Relaxed point defects in CaBiO3 (P21/c)

Each is one defect in a periodic cell, named by the atoms that it adds and removes. Nearby atoms may have rearranged, and its site needn't be the most stable one. Unless it was free, the lattice is the bulk crystal's, which may come from another functional.

One Ca vacancy (Bi16Ca15O48, charge -2), loosely relaxed in r2SCAN:
79
Lattice="-11.4876 0 -0.0227 -5.712 6.015 8.3057 5.712 6.015 -8.3057" pbc="T T T"
Bi -5.674 6.013 -8.313
Bi -0.046 5.991 -8.26
Ca 2.996 5.663 -6.326
O -4.935 6.512 -6.165
Ca -2.777 5.643 -6.123
O 0.781 6.396 -6.103
O -6.762 4.316 -5.001
O -7.389 7.166 -4.911
O -1.071 4.268 -4.806
O -1.725 7.122 -4.669
Bi -2.898 3.045 -4.164
Bi -8.561 3.09 -4.159
Bi -5.745 6.023 -4.225
Bi -2.926 8.994 -4.165
Bi 0.003 6.028 -4.12
Bi -8.649 8.855 -4.042
O -3.863 5.084 -3.882
O 0.764 7.986 -3.696
O 1.582 4.797 -3.629
O -4.809 7.835 -3.541
O -6.268 5.486 -2.288
O -0.821 5.61 -2.173
Ca 0.179 3.345 -2.143
Ca -3.036 6.337 -2.106
O -2.079 2.67 -1.967
O -2.171 8.587 -1.97
Ca -5.665 9.412 -2.036
Ca 0.016 9.404 -2.002
O -7.826 2.534 -1.947
Ca -5.666 3.267 -1.905
O -7.833 8.68 -1.943
O -10.25 1.753 -0.721
O -9.794 4.547 -0.651
O -3.964 4.712 -0.678
O -9.581 10.78 -0.72
O -3.908 10.764 -0.624
O -4.49 1.795 -0.547
O -4.646 7.915 -0.522
O -10.529 8.12 -0.339
Bi -11.418 5.991 -0.102
Bi -5.888 6.023 -0.086
Bi -8.626 2.953 -0.002
Bi -2.85 3.031 0.004
Bi -8.631 8.984 -0.022
Bi -2.904 8.966 0.012
O -1.213 10.131 0.436
O -1.775 1.268 0.538
O -6.861 4.037 0.481
O -6.881 10.076 0.518
O -1.202 4.207 0.638
O -1.871 7.207 0.628
O -7.57 1.269 0.735
O -7.635 7.285 0.777
Ca -11.56 8.653 1.885
O -9.373 9.458 1.943
O -3.593 3.343 1.976
O -9.398 3.402 1.96
O -3.612 9.403 1.99
Ca -11.645 2.699 2.106
O -5.004 6.358 2.107
Ca -5.837 8.645 2.083
Ca -5.811 2.65 2.165
Ca -2.758 5.596 2.165
Ca -8.534 5.662 2.211
O -10.734 6.417 2.193
O -6.824 4.306 3.481
O -12.5 4.254 3.618
O -13.232 7.106 3.647
O -7.407 7.161 3.649
Bi -5.701 6.006 4.107
Bi -11.474 6.043 4.159
O -3.98 4.886 4.58
O -9.693 4.987 4.643
O -4.64 7.781 4.656
O -10.497 7.819 4.805
O -12.187 5.648 6.14
O -6.426 5.645 6.098
Ca -14.431 6.35 6.079
Ca -8.658 6.394 6.255

One Bi vacancy (Bi15Ca16O48, charge +1), loosely relaxed in r2SCAN:
79
Lattice="-11.4876 0 -0.0227 -5.712 6.015 8.3057 5.712 6.015 -8.3057" pbc="T T T"
Ca -2.989 5.726 -6.507
Ca 3.192 5.626 -6.385
O 0.708 6.297 -6.272
O -5.111 6.274 -6.03
O -1.721 7.111 -4.813
O -6.91 4.229 -4.713
O -1.044 4.078 -4.57
O -7.553 7.041 -4.589
Bi -2.889 3.008 -4.162
Bi 2.855 3.009 -4.152
Bi -0.033 5.976 -4.195
Bi -5.749 6.038 -4.108
O -4.036 4.775 -3.565
O 1.13 7.656 -3.623
O 1.67 4.689 -3.545
O -4.626 7.659 -3.325
Ca -8.692 6.345 -2.284
O -6.494 5.597 -2.179
O -0.704 5.625 -2.199
O -2.289 2.619 -2.122
O -7.891 2.654 -2.147
Ca -0.029 3.279 -2.128
Ca -5.631 3.365 -2.059
Ca -2.9 6.327 -2.05
Ca -5.61 9.405 -2.075
O -7.844 8.614 -1.98
O -2.195 8.711 -1.921
Ca -0.029 9.791 -1.392
O -3.973 4.691 -0.686
O -4.622 1.766 -0.608
O -10.232 2.002 -0.601
O -9.407 5.021 -0.458
O -3.999 10.799 -0.477
O -9.551 10.796 -0.429
O -10.422 8.042 -0.284
O -4.784 8.07 -0.332
Bi -8.567 3.103 -0.098
Bi -5.745 0.001 -0.012
Bi -2.92 3.001 -0.003
Bi -5.745 6.017 -0.011
Bi -0.002 6.015 0.002
Bi -8.57 9.026 -0.019
Bi -2.928 8.925 0.077
O -6.715 3.968 0.311
O -1.066 3.983 0.258
O -1.942 1.23 0.408
O -2.101 6.998 0.423
O -7.49 1.233 0.456
O -1.259 10.02 0.582
O -6.869 10.265 0.585
O -7.521 7.332 0.664
Ca -11.461 2.234 1.372
O -9.298 3.322 1.899
Ca -5.882 2.628 2.049
O -3.644 3.415 1.959
Ca -8.591 5.703 2.037
Ca -5.863 8.667 2.038
Ca -11.456 8.758 2.116
O -9.196 9.409 2.1
O -3.601 9.375 2.125
O -10.788 6.408 2.177
O -4.998 6.436 2.158
Ca -2.801 5.684 2.263
O -6.863 4.371 3.304
O -13.16 7.346 3.515
O -7.454 7.256 3.547
O -12.619 4.377 3.602
Bi -8.602 3.007 4.142
Bi -5.741 5.993 4.087
Bi -2.856 3.009 4.154
Bi -11.459 6.057 4.173
O -10.453 7.96 4.541
O -3.933 4.995 4.562
O -4.583 7.807 4.691
O -9.766 4.927 4.786
O -6.374 5.753 6.01
O -12.198 5.734 6.249
Ca -14.685 6.402 6.368
Ca -8.495 6.302 6.488

One Bi vacancy (Bi15Ca16O48, charge +3), loosely relaxed in r2SCAN:
79
Lattice="-11.4876 0 -0.0227 -5.712 6.015 8.3057 5.712 6.015 -8.3057" pbc="T T T"
Ca -3.087 5.753 -6.479
Ca 3.25 5.653 -6.415
O 0.726 6.324 -6.341
O -5.236 6.31 -6.024
O -1.77 7.119 -4.78
O -6.917 4.272 -4.693
O -1.071 4.047 -4.457
O -7.657 7.107 -4.547
Bi -2.889 3.009 -4.162
Bi 2.854 3.008 -4.152
Bi -0.013 6.018 -4.236
Bi -5.779 6.066 -4.08
O 1.148 7.887 -3.656
O 1.687 4.67 -3.554
O -4.029 4.779 -3.586
O -4.638 7.667 -3.327
Ca 0.016 3.272 -2.175
O -6.53 5.616 -2.162
Ca -8.774 6.369 -2.226
O -2.284 2.647 -2.108
O -7.926 2.652 -2.119
Ca -5.662 3.349 -2.108
Ca -2.893 6.342 -2.078
O -7.909 8.67 -2.073
O -0.58 5.713 -2.021
Ca -5.608 9.39 -2.05
O -2.179 8.7 -1.936
Ca 0.002 9.659 -1.516
O -4.674 1.812 -0.574
O -3.978 4.707 -0.627
O -10.289 1.992 -0.546
O -9.599 4.997 -0.456
O -10.362 7.844 -0.46
O -3.992 10.822 -0.499
O -4.66 7.974 -0.377
O -9.611 10.72 -0.411
Bi -8.613 3.076 -0.085
Bi -5.745 0 -0.011
Bi -2.933 3.009 -0.002
Bi -5.746 6.015 -0.009
Bi -0.003 6.016 -0.001
Bi -8.557 9.019 -0.018
Bi -2.878 8.954 0.064
O -1.881 1.307 0.389
O -6.832 4.055 0.353
O -1.125 4.182 0.433
O -1.903 7.025 0.424
O -7.499 1.206 0.476
O -1.202 10.034 0.526
O -7.516 7.319 0.606
O -6.817 10.217 0.552
Ca -11.495 2.368 1.495
O -9.315 3.334 1.913
Ca -5.883 2.64 2.028
O -10.913 6.32 1.997
O -3.581 3.361 2.05
Ca -8.599 5.691 2.067
O -4.96 6.418 2.141
Ca -5.832 8.683 2.088
O -9.204 9.382 2.087
O -3.568 9.379 2.096
Ca -2.718 5.662 2.205
Ca -11.504 8.764 2.159
O -6.852 4.365 3.304
O -13.178 7.363 3.528
O -12.637 4.144 3.635
O -7.459 7.253 3.568
Bi -8.601 3.008 4.142
Bi -5.71 5.965 4.058
Bi -2.858 3.008 4.153
Bi -11.48 6.016 4.215
O -10.422 7.987 4.434
O -3.83 4.927 4.523
O -9.716 4.919 4.75
O -4.575 7.761 4.672
O -6.251 5.719 6.003
O -12.216 5.705 6.319
Ca -14.743 6.377 6.396
Ca -8.401 6.276 6.458

One Bi vacancy (Bi15Ca16O48, charge -1), loosely relaxed in r2SCAN:
79
Lattice="-11.4876 0 -0.0227 -5.712 6.015 8.3057 5.712 6.015 -8.3057" pbc="T T T"
Ca -3.053 5.707 -6.539
Ca 3.185 5.624 -6.384
O 0.815 6.363 -6.14
O -5.124 6.316 -6.005
O -1.724 7.078 -4.804
O -6.956 4.231 -4.704
O -0.9 4.119 -4.622
O -7.543 7.071 -4.64
Bi -2.887 3.01 -4.159
Bi 2.85 3.008 -4.151
Bi 0.005 5.985 -4.205
Bi -2.888 9.023 -4.161
Bi -5.771 6.082 -4.074
O 1.723 4.705 -3.502
O -4.137 4.841 -3.545
O 1.106 7.654 -3.51
O -4.663 7.728 -3.306
O -7.923 2.655 -2.168
Ca -0.012 3.287 -2.182
O -6.564 5.63 -2.166
O -0.698 5.605 -2.211
Ca -8.757 6.395 -2.174
Ca -5.659 3.397 -2.056
Ca -2.899 6.334 -2.084
O -2.208 2.611 -2.004
O -7.815 8.6 -1.991
Ca -5.631 9.421 -1.99
O -2.146 8.679 -1.946
Ca 0.021 9.729 -1.45
O -3.927 4.758 -0.682
O -10.321 2.043 -0.592
O -4.655 1.921 -0.545
O -10.333 7.936 -0.464
O -9.54 10.773 -0.493
O -3.851 10.775 -0.452
O -9.459 4.985 -0.444
O -4.736 8.054 -0.32
Bi -8.62 3.084 -0.069
Bi -5.742 0.002 -0.012
Bi -2.925 3.018 -0.008
Bi -5.748 6.016 -0.009
Bi -0.006 6.016 0.005
Bi -8.564 9.006 -0.017
Bi -2.876 8.938 0.055
O -6.762 3.974 0.296
O -7.635 1.249 0.432
O -1.142 4.074 0.419
O -2.064 7.019 0.404
O -1.954 1.245 0.467
O -6.829 10.101 0.504
O -1.168 9.966 0.58
O -7.572 7.258 0.658
Ca -11.515 2.285 1.437
O -9.345 3.352 1.93
Ca -5.862 2.612 1.973
O -3.67 3.426 1.965
Ca -5.839 8.638 2.035
O -9.27 9.411 1.981
Ca -8.597 5.697 2.084
O -4.932 6.41 2.142
O -3.575 9.374 2.147
Ca -2.746 5.636 2.167
O -10.798 6.433 2.185
Ca -11.468 8.758 2.194
O -6.824 4.308 3.286
O -12.591 4.382 3.485
O -7.354 7.193 3.529
O -13.218 7.334 3.473
Bi -14.341 3.009 4.131
Bi -5.716 5.955 4.053
Bi -11.497 6.055 4.183
O -3.926 4.985 4.588
O -10.612 7.938 4.574
O -4.549 7.813 4.689
O -9.755 4.979 4.771
O -6.349 5.702 5.986
O -12.304 5.673 6.116
Ca -14.685 6.403 6.369
Ca -8.417 6.314 6.53

One Bi vacancy (Bi15Ca16O48, charge -3), loosely relaxed in r2SCAN:
79
Lattice="-11.4876 0 -0.0227 -5.712 6.015 8.3057 5.712 6.015 -8.3057" pbc="T T T"
Ca 3.195 5.618 -6.384
Ca -2.939 5.684 -6.363
O 0.825 6.405 -6.119
O -4.99 6.422 -5.972
O -6.757 4.26 -4.79
O -1.042 4.278 -4.841
O -1.733 7.114 -4.758
O -7.556 7.035 -4.642
Bi -2.888 3.008 -4.161
Bi 2.855 3.008 -4.151
Bi -0.007 6.022 -4.174
Bi -5.76 6.047 -4.106
O 1.606 4.819 -3.496
O -4.099 4.858 -3.515
O 1.022 7.751 -3.457
O -4.688 7.731 -3.327
O -6.566 5.595 -2.179
O -0.792 5.597 -2.209
Ca -8.757 6.376 -2.18
Ca -5.666 3.37 -2.07
Ca -2.957 6.371 -2.079
O -7.877 2.602 -2.003
O -2.19 2.625 -1.988
Ca 0.042 3.318 -2.045
O -7.834 8.57 -1.994
O -2.126 8.637 -1.962
Ca -5.656 9.407 -1.992
Ca 0.024 9.677 -1.55
O -3.895 4.789 -0.638
O -9.549 4.881 -0.563
O -9.536 10.752 -0.55
O -3.887 10.784 -0.611
O -10.324 1.988 -0.518
O -4.725 2.003 -0.436
O -10.358 7.945 -0.434
O -4.657 7.964 -0.444
Bi -5.745 0.001 -0.01
Bi -8.612 3.039 -0.035
Bi -2.921 3.02 0.003
Bi -5.748 6.015 -0.011
Bi -0.003 6.013 0.005
Bi -8.573 9.006 -0.026
Bi -2.882 8.988 0.016
O -6.841 4.067 0.424
O -1.134 4.076 0.412
O -6.768 10.023 0.408
O -1.961 1.267 0.516
O -1.962 7.132 0.523
O -1.167 10.031 0.5
O -7.605 1.242 0.591
O -7.607 7.229 0.609
Ca -11.519 2.341 1.53
O -9.37 3.395 1.94
Ca -5.839 2.625 1.973
O -3.656 3.457 1.971
Ca -11.525 8.717 2.034
O -9.295 9.404 1.967
O -3.616 9.425 1.983
Ca -8.533 5.659 2.07
Ca -5.828 8.665 2.052
Ca -2.738 5.654 2.168
O -10.697 6.435 2.187
O -4.928 6.439 2.154
O -6.8 4.304 3.309
O -12.509 4.284 3.439
O -13.091 7.22 3.462
O -7.388 7.177 3.493
Bi -14.343 3.008 4.132
Bi -8.603 3.009 4.145
Bi -5.728 5.988 4.086
Bi -11.482 6.015 4.152
O -3.919 5.013 4.598
O -9.75 4.931 4.733
O -10.456 7.769 4.808
O -4.736 7.78 4.767
O -6.486 5.606 5.954
O -12.315 5.63 6.096
Ca -8.535 6.342 6.356
Ca -14.689 6.41 6.366

One O vacancy (Bi16Ca16O47, charge +2), loosely relaxed in r2SCAN:
79
Lattice="-11.4876 0 -0.0227 -5.712 6.015 8.3057 5.712 6.015 -8.3057" pbc="T T T"
Bi -0.087 6.003 -8.297
O -4.997 6.429 -6.293
Ca 2.806 5.53 -6.213
Ca -2.869 5.671 -6.217
O 0.624 6.386 -6.164
O -6.895 4.138 -4.882
O -1.887 6.847 -4.492
O -0.645 4.102 -4.388
Bi -5.851 6.062 -4.218
Bi -2.867 9.002 -4.185
Bi -2.883 3 -4.115
Bi -8.579 3.083 -4.08
Bi 0.06 6.103 -4.114
O 2.109 5.612 -3.871
O -4.828 8.084 -3.887
O 0.604 8.181 -3.809
O -4.158 4.954 -3.704
Ca -2.922 6.281 -2.197
Ca -5.646 9.362 -2.153
Ca 0.038 3.266 -2.132
O -0.622 5.68 -2.112
O -7.723 2.521 -1.987
Ca -5.561 3.366 -1.959
O -6.377 5.701 -1.961
O -2.244 8.559 -1.975
O -7.916 8.712 -2.006
O -2.106 2.485 -1.818
Ca -8.585 6.389 -1.833
Ca -0.021 9.344 -1.837
O -9.669 4.631 -0.84
O -10.216 1.803 -0.704
O -3.953 4.772 -0.595
O -4.63 7.728 -0.649
O -3.977 10.686 -0.589
O -9.702 10.791 -0.58
O -10.237 7.828 -0.529
O -4.52 1.819 -0.43
Bi -8.575 2.996 -0.086
Bi -11.517 0.096 0.026
Bi -11.475 5.945 -0.011
Bi -5.692 5.974 0.006
Bi -2.91 8.931 0.005
Bi -8.589 9.056 -0.01
Bi -2.842 2.952 0.14
O -6.69 4.077 0.302
O -7.522 7.084 0.443
O -1.146 10.053 0.392
O -1.136 4.104 0.524
O -1.81 7.21 0.611
O -7.54 1.333 0.73
O -6.929 10.136 0.695
O -1.811 1.372 1.158
O -9.292 3.505 1.841
Ca -5.851 2.669 2.032
O -3.707 3.534 1.999
O -5.001 6.406 1.976
Ca -11.618 8.669 1.99
O -9.31 9.308 2.002
O -3.602 9.296 1.983
Ca -11.45 2.802 2.164
Ca -2.741 5.723 2.2
Ca -8.578 5.769 2.155
O -10.801 6.439 2.231
Ca -5.812 8.668 2.207
O -6.853 4.442 3.15
O -12.636 4.354 3.515
O -7.404 7.24 3.535
O -13.23 7.243 3.693
Bi -3.017 2.97 4.086
Bi -5.797 5.92 4.086
Bi -11.507 6.051 4.181
O -3.923 4.834 4.521
O -9.759 4.902 4.599
O -4.673 7.578 4.635
O -10.352 7.742 4.863
O -6.563 5.458 5.959
O -12.238 5.592 6.118
Ca -14.495 6.317 6.103
Ca -8.748 6.28 6.189

One O vacancy (Bi16Ca16O47, charge -2), loosely relaxed in r2SCAN:
79
Lattice="-11.4876 0 -0.0227 -5.712 6.015 8.3057 5.712 6.015 -8.3057" pbc="T T T"
Ca 2.673 5.674 -6.424
O -4.906 6.474 -6.401
O 0.554 6.413 -6.222
Ca -2.828 5.69 -6.039
O -6.396 3.718 -4.471
O -0.94 4.041 -4.515
O -1.832 7.001 -4.438
Bi -5.893 5.939 -4.296
Bi -8.453 3.24 -4.085
O 2.805 5.61 -4.115
Bi 0.104 6.098 -4.046
O -3.981 5.062 -3.907
O 0.676 8.334 -3.857
O -4.837 8.011 -3.847
Ca -2.95 6.341 -2.296
Ca 0.005 3.263 -2.172
Ca -5.721 9.341 -2.177
Ca -5.563 3.347 -2.109
O -6.315 5.644 -2.111
O -7.983 8.67 -2.107
O -2.184 8.658 -1.967
O -7.718 2.514 -1.935
O -0.881 5.522 -1.935
Ca -8.469 6.326 -1.923
Ca 0.034 9.415 -1.949
O -2.055 2.406 -1.817
O -9.714 4.602 -1.034
O -3.843 4.687 -0.834
O -10.273 1.853 -0.698
O -9.722 10.789 -0.723
O -10.359 7.906 -0.571
O -4.601 7.972 -0.591
O -4.566 1.905 -0.406
O -3.805 10.898 -0.361
Bi -8.619 2.997 -0.077
Bi -8.632 9.047 -0.072
Bi -11.482 0.104 0.006
Bi -5.872 0.064 -0.02
Bi -0.01 5.898 -0.035
Bi -5.609 5.963 -0.017
Bi -2.858 9.004 0.032
Bi -2.851 3.02 0.07
O -7.653 7.161 0.319
O -6.933 4.149 0.416
O -6.894 10.091 0.547
O -1.109 10.116 0.549
O -1.164 4.128 0.655
O -1.787 7.262 0.671
O -7.621 1.321 0.802
O -1.793 1.432 1.091
O -9.41 3.571 1.82
O -3.753 3.591 1.921
Ca -11.532 8.587 1.944
O -9.3 9.367 1.945
Ca -8.463 5.746 2.003
O -3.522 9.372 2.048
Ca -5.894 2.681 2.071
Ca -5.779 8.712 2.137
Ca -11.484 2.738 2.177
O -4.873 6.528 2.172
Ca -2.701 5.734 2.256
O -10.666 6.457 2.352
O -6.851 4.471 3.219
O -7.379 7.244 3.411
O -12.567 4.329 3.515
O -13.25 7.174 3.77
Bi -3.019 2.971 4.034
Bi -5.727 6.016 4.043
Bi -8.625 3.029 4.133
Bi -8.579 9 4.139
Bi -11.498 6.029 4.233
O -3.853 4.899 4.47
O -4.69 7.674 4.78
O -9.868 4.784 4.871
O -10.321 7.564 5.05
O -6.532 5.517 5.915
Ca -14.5 6.407 6.011
O -12.354 5.52 6.111
Ca -8.729 6.275 6.245

One O vacancy (Bi16Ca16O47, charge -4), loosely relaxed in r2SCAN:
79
Lattice="-11.4876 0 -0.0227 -5.712 6.015 8.3057 5.712 6.015 -8.3057" pbc="T T T"
Bi -5.73 6.051 -8.265
Ca -2.725 5.639 -6.28
O -4.871 6.373 -6.239
Ca 2.973 5.541 -6.14
O 0.74 6.359 -6.131
O -1.175 4.29 -4.875
O -6.803 4.24 -4.749
O -1.736 7.155 -4.712
O -7.926 6.849 -4.427
Bi 2.849 8.91 -4.294
Bi -0.046 5.995 -4.196
Bi -2.925 3.025 -4.073
Bi -5.803 6.06 -4.069
O -5.291 8.832 -4.023
O 1.564 4.738 -3.634
O 1.027 7.887 -3.639
O -4.027 4.778 -3.283
Ca -5.751 3.265 -2.152
O -0.727 5.595 -2.236
Ca -8.76 6.312 -2.239
O -1.947 2.581 -2.138
Ca 0.189 3.375 -2.131
Ca 0.175 9.397 -2.077
O -7.963 2.5 -2.046
O -6.618 5.493 -2.03
Ca -2.864 6.302 -2.009
O -7.953 8.534 -2.01
O -2.004 8.579 -1.931
Ca -5.821 9.339 -1.867
O -4.486 1.789 -0.819
O -4.472 7.798 -0.792
O -3.903 10.701 -0.792
O -9.602 10.745 -0.737
O -9.548 4.801 -0.649
O -10.383 7.879 -0.608
O -10.514 2.182 -0.296
O -3.689 5.092 -0.28
Bi -8.575 3.021 -0.053
Bi -5.73 5.935 -0.038
Bi -8.659 8.979 -0.047
Bi -2.837 9.005 -0.042
Bi -2.779 3.01 0.098
Bi -11.467 5.969 0.145
O -6.671 3.86 0.325
O -6.847 10.056 0.378
O -7.639 1.196 0.542
O -1.196 10.195 0.61
O -7.56 7.307 0.652
O -1.745 7.374 0.79
O -1.699 1.129 0.881
O -1.103 4.359 1.388
Ca -2.923 5.685 1.949
O -3.733 9.362 1.862
O -9.355 9.503 1.889
Ca -11.329 2.599 1.994
O -9.184 3.511 1.961
O -10.541 6.604 1.97
Ca -5.982 8.655 2.033
O -3.839 3.318 2.075
Ca -11.491 8.745 2.111
Ca -5.965 2.587 2.163
Ca -8.441 5.79 2.205
O -5.001 6.502 2.241
O -6.812 4.308 3.405
O -7.274 7.284 3.558
O -13.529 6.825 3.754
Bi -11.439 5.874 3.987
Bi -2.871 8.84 4.074
Bi -8.751 3.203 4.195
Bi -5.736 5.991 4.168
O -9.277 5.305 4.414
O -10.776 7.861 4.452
O -4.127 4.737 4.713
O -4.63 7.649 4.97
Ca -14.331 6.205 5.994
O -6.529 5.543 6.086
O -12.151 5.538 6.157
Ca -8.618 6.416 6.259
Bi -11.411 6.05 8.202

One O vacancy (Bi16Ca16O47, charge -1, atomic moments summing to 0.9 μB), loosely relaxed in r2SCAN:
79
Lattice="-11.4876 0 -0.0227 -5.712 6.015 8.3057 5.712 6.015 -8.3057" pbc="T T T"
Ca 2.683 5.647 -6.411
O -4.943 6.468 -6.38
O 0.566 6.425 -6.236
Ca -2.855 5.692 -6.08
O -6.464 3.751 -4.493
O -1.823 6.987 -4.469
O -0.799 4.029 -4.437
Bi -5.897 5.97 -4.297
Bi -2.837 2.995 -4.13
Bi -8.478 3.114 -4.079
Bi 0.136 6.104 -4.102
O 2.455 5.738 -4.044
O -4.008 5.092 -3.908
O -4.877 8.01 -3.883
O 0.671 8.269 -3.834
Ca -2.889 6.339 -2.304
Ca 0.03 3.261 -2.153
Ca -5.719 9.334 -2.214
Ca -5.586 3.357 -2.127
O -6.359 5.639 -2.113
O -7.984 8.692 -2.085
O -0.727 5.61 -2.024
O -2.188 8.663 -1.985
O -7.731 2.478 -1.943
Ca -8.494 6.354 -1.868
Ca 0.035 9.405 -1.932
O -2.052 2.404 -1.826
O -9.699 4.605 -0.989
O -3.825 4.69 -0.859
O -10.279 1.856 -0.659
O -9.713 10.798 -0.662
O -4.608 7.985 -0.615
O -10.345 7.917 -0.526
O -4.601 1.925 -0.42
O -3.787 10.917 -0.351
Bi -8.611 2.996 -0.072
Bi -5.859 0.059 -0.031
Bi -0.019 0.107 0.026
Bi -11.471 5.922 -0.038
Bi -5.603 5.969 -0.043
Bi -2.861 9 0.014
Bi -8.615 9.058 -0.038
Bi -2.865 3.01 0.058
O -7.635 7.174 0.342
O -6.923 4.156 0.413
O -1.106 10.102 0.52
O -1.167 4.132 0.591
O -1.796 7.246 0.637
O -6.909 10.126 0.614
O -7.611 1.323 0.794
O -1.814 1.424 1.087
O -9.393 3.569 1.835
O -3.746 3.581 1.926
Ca -11.524 8.619 1.941
Ca -5.895 2.694 2.038
Ca -8.448 5.749 2.021
O -3.516 9.347 2.041
O -9.286 9.355 1.985
Ca -11.489 2.754 2.138
Ca -5.768 8.697 2.137
Ca -2.708 5.716 2.228
O -4.892 6.501 2.182
O -10.689 6.45 2.314
O -6.867 4.446 3.26
O -12.575 4.341 3.5
O -7.373 7.252 3.453
O -13.273 7.165 3.761
Bi -3.013 2.948 4.045
Bi -8.627 3.014 4.099
Bi -5.716 5.997 4.061
Bi -11.485 6.028 4.211
O -3.881 4.845 4.512
O -9.85 4.788 4.829
O -4.641 7.641 4.805
O -10.288 7.604 4.976
O -6.509 5.525 5.937
O -12.315 5.534 6.098
Ca -14.5 6.347 6.056
Ca -8.713 6.262 6.22

One interstitial Bi atom (Bi17Ca16O48, charge +1), loosely relaxed in r2SCAN:
81
Lattice="-11.4876 0 -0.0227 -5.712 6.015 8.3057 5.712 6.015 -8.3057" pbc="T T T"
Bi -5.315 5.23 -7.134
Ca 2.956 5.762 -6.165
Ca -2.392 5.67 -6.078
O 0.769 6.44 -6.128
O -4.457 6.729 -5.674
O -6.792 4.29 -4.899
O -7.234 7.18 -4.787
O -1.545 7.247 -4.689
O -0.953 4.268 -4.647
Bi -8.551 3.073 -4.206
Bi -2.911 8.984 -4.177
Bi -2.892 3.003 -4.147
Bi 0.099 6.096 -4.122
Bi -5.644 6.099 -3.957
O 1.814 4.979 -3.608
O -4.103 4.781 -3.371
O 1.09 7.785 -3.411
O -4.578 7.682 -3.109
O -0.695 5.662 -2.184
Ca 0.296 3.606 -2.149
O -6.566 5.593 -2.143
O -7.802 8.705 -2.136
O -1.893 2.387 -1.966
O -7.961 2.521 -2.023
Ca -5.69 3.338 -1.994
Ca -2.885 6.308 -1.995
Ca -8.717 6.472 -1.99
O -2.187 8.56 -1.982
Ca -5.615 9.39 -2.007
Ca 0.023 9.346 -1.92
O -4.471 1.847 -0.705
O -9.593 4.781 -0.706
O -9.984 11.046 -0.709
O -3.856 4.751 -0.602
O -10.395 7.813 -0.593
O -3.888 10.781 -0.639
O -10.497 2.166 -0.301
O -4.795 8.084 -0.241
Bi -8.579 9.029 -0.077
Bi -8.598 3.015 -0.028
Bi -2.889 2.99 0.01
Bi -11.461 6.01 -0.036
Bi -5.752 6.005 0.009
Bi -2.912 8.991 -0.023
Bi -5.742 12.021 -0.001
O -6.722 3.928 0.205
O -1.038 9.858 0.33
O -7.628 7.081 0.436
O -1.22 4.123 0.499
O -1.94 7.167 0.537
O -7.627 1.233 0.618
O -1.817 1.275 0.678
O -6.827 10.303 0.741
Ca -11.525 2.677 1.894
O -3.722 3.374 1.922
O -9.32 3.506 1.909
Ca -5.891 2.633 1.961
Ca -2.75 5.578 1.998
Ca -8.562 5.715 2.025
Ca -5.745 8.74 1.99
O -3.495 9.512 1.982
Ca -11.749 8.42 2.08
O -9.727 9.788 2.08
O -10.739 6.391 2.176
O -4.848 6.536 2.226
O -6.882 4.338 3.094
O -12.604 4.298 3.358
O -7.376 7.241 3.393
O -13.221 7.142 3.529
Bi -5.809 5.899 3.957
Bi -2.851 2.98 4.112
Bi -11.548 5.952 4.099
O -9.924 4.745 4.669
O -4.135 4.789 4.669
O -10.454 7.73 4.71
O -4.953 7.44 5.26
O -6.963 5.295 5.654
O -12.225 5.61 6.095
Ca -14.437 6.27 6.107
Ca -9.052 6.307 6.068
Bi -6.155 6.799 7.116

One interstitial Bi atom (Bi17Ca16O48, charge +3), loosely relaxed in r2SCAN:
81
Lattice="-11.4876 0 -0.0227 -5.712 6.015 8.3057 5.712 6.015 -8.3057" pbc="T T T"
Bi -5.317 5.183 -7.149
Ca -2.415 5.731 -6.096
Ca 2.945 5.757 -6.139
O 0.734 6.402 -6.132
O -4.506 6.683 -5.699
O -6.611 4.484 -5.176
O -7.282 7.23 -4.752
O -1.015 4.301 -4.723
O -1.543 7.273 -4.688
Bi -2.895 3.013 -4.169
Bi 0.073 6.075 -4.124
Bi -5.667 6.099 -3.981
O 1.754 4.905 -3.583
O -4.115 4.769 -3.396
O 1.124 7.73 -3.396
O -4.599 7.679 -3.144
O -6.605 5.543 -2.196
O -0.715 5.668 -2.188
Ca 0.304 3.636 -2.077
O -7.986 2.535 -2.014
Ca -5.716 3.316 -2.001
Ca -2.91 6.307 -2.036
Ca -8.729 6.442 -2.029
O -2.191 8.546 -1.964
O -7.834 8.715 -1.987
Ca 0.016 9.347 -1.953
Ca -5.603 9.386 -2
O -1.887 2.371 -1.94
O -4.494 1.829 -0.651
O -9.577 4.831 -0.623
O -9.708 10.781 -0.646
O -3.914 10.768 -0.647
O -3.841 4.792 -0.512
O -10.309 7.909 -0.503
O -10.445 2.144 -0.294
O -4.776 8.069 -0.249
Bi -8.575 3.037 -0.004
Bi -2.878 2.987 0.026
Bi -11.484 6.022 -0.017
Bi -5.747 6.016 -0.013
Bi -8.608 9.038 -0.049
Bi -2.908 8.995 -0.018
O -6.703 3.954 0.224
O -1.03 9.876 0.267
O -1.161 4.1 0.448
O -7.638 7.249 0.523
O -1.782 1.223 0.616
O -7.574 1.258 0.61
O -1.906 7.198 0.598
O -6.991 10.204 0.622
Ca -11.495 2.681 1.926
O -9.292 3.489 1.94
O -9.604 9.656 1.914
Ca -5.875 2.642 1.982
O -3.636 3.295 1.973
Ca -2.764 5.581 1.989
Ca -8.578 5.727 2.034
Ca -5.781 8.713 1.972
O -3.5 9.487 1.989
Ca -11.819 8.406 2.083
O -10.77 6.383 2.17
O -4.886 6.483 2.163
O -6.88 4.351 3.124
O -12.601 4.302 3.343
O -7.369 7.262 3.396
O -13.255 7.111 3.558
Bi -5.814 5.936 3.957
Bi -14.334 3.012 4.135
Bi -8.596 3.008 4.142
Bi -11.566 5.953 4.099
Bi -2.905 8.983 4.17
O -9.942 4.763 4.653
O -4.205 4.817 4.736
O -10.489 7.733 4.699
O -4.821 7.602 5.096
O -6.974 5.353 5.681
O -12.23 5.615 6.101
Ca -9.073 6.303 6.061
Ca -14.434 6.263 6.154
Bi -6.178 6.849 7.141
Bi -11.453 6.014 8.293
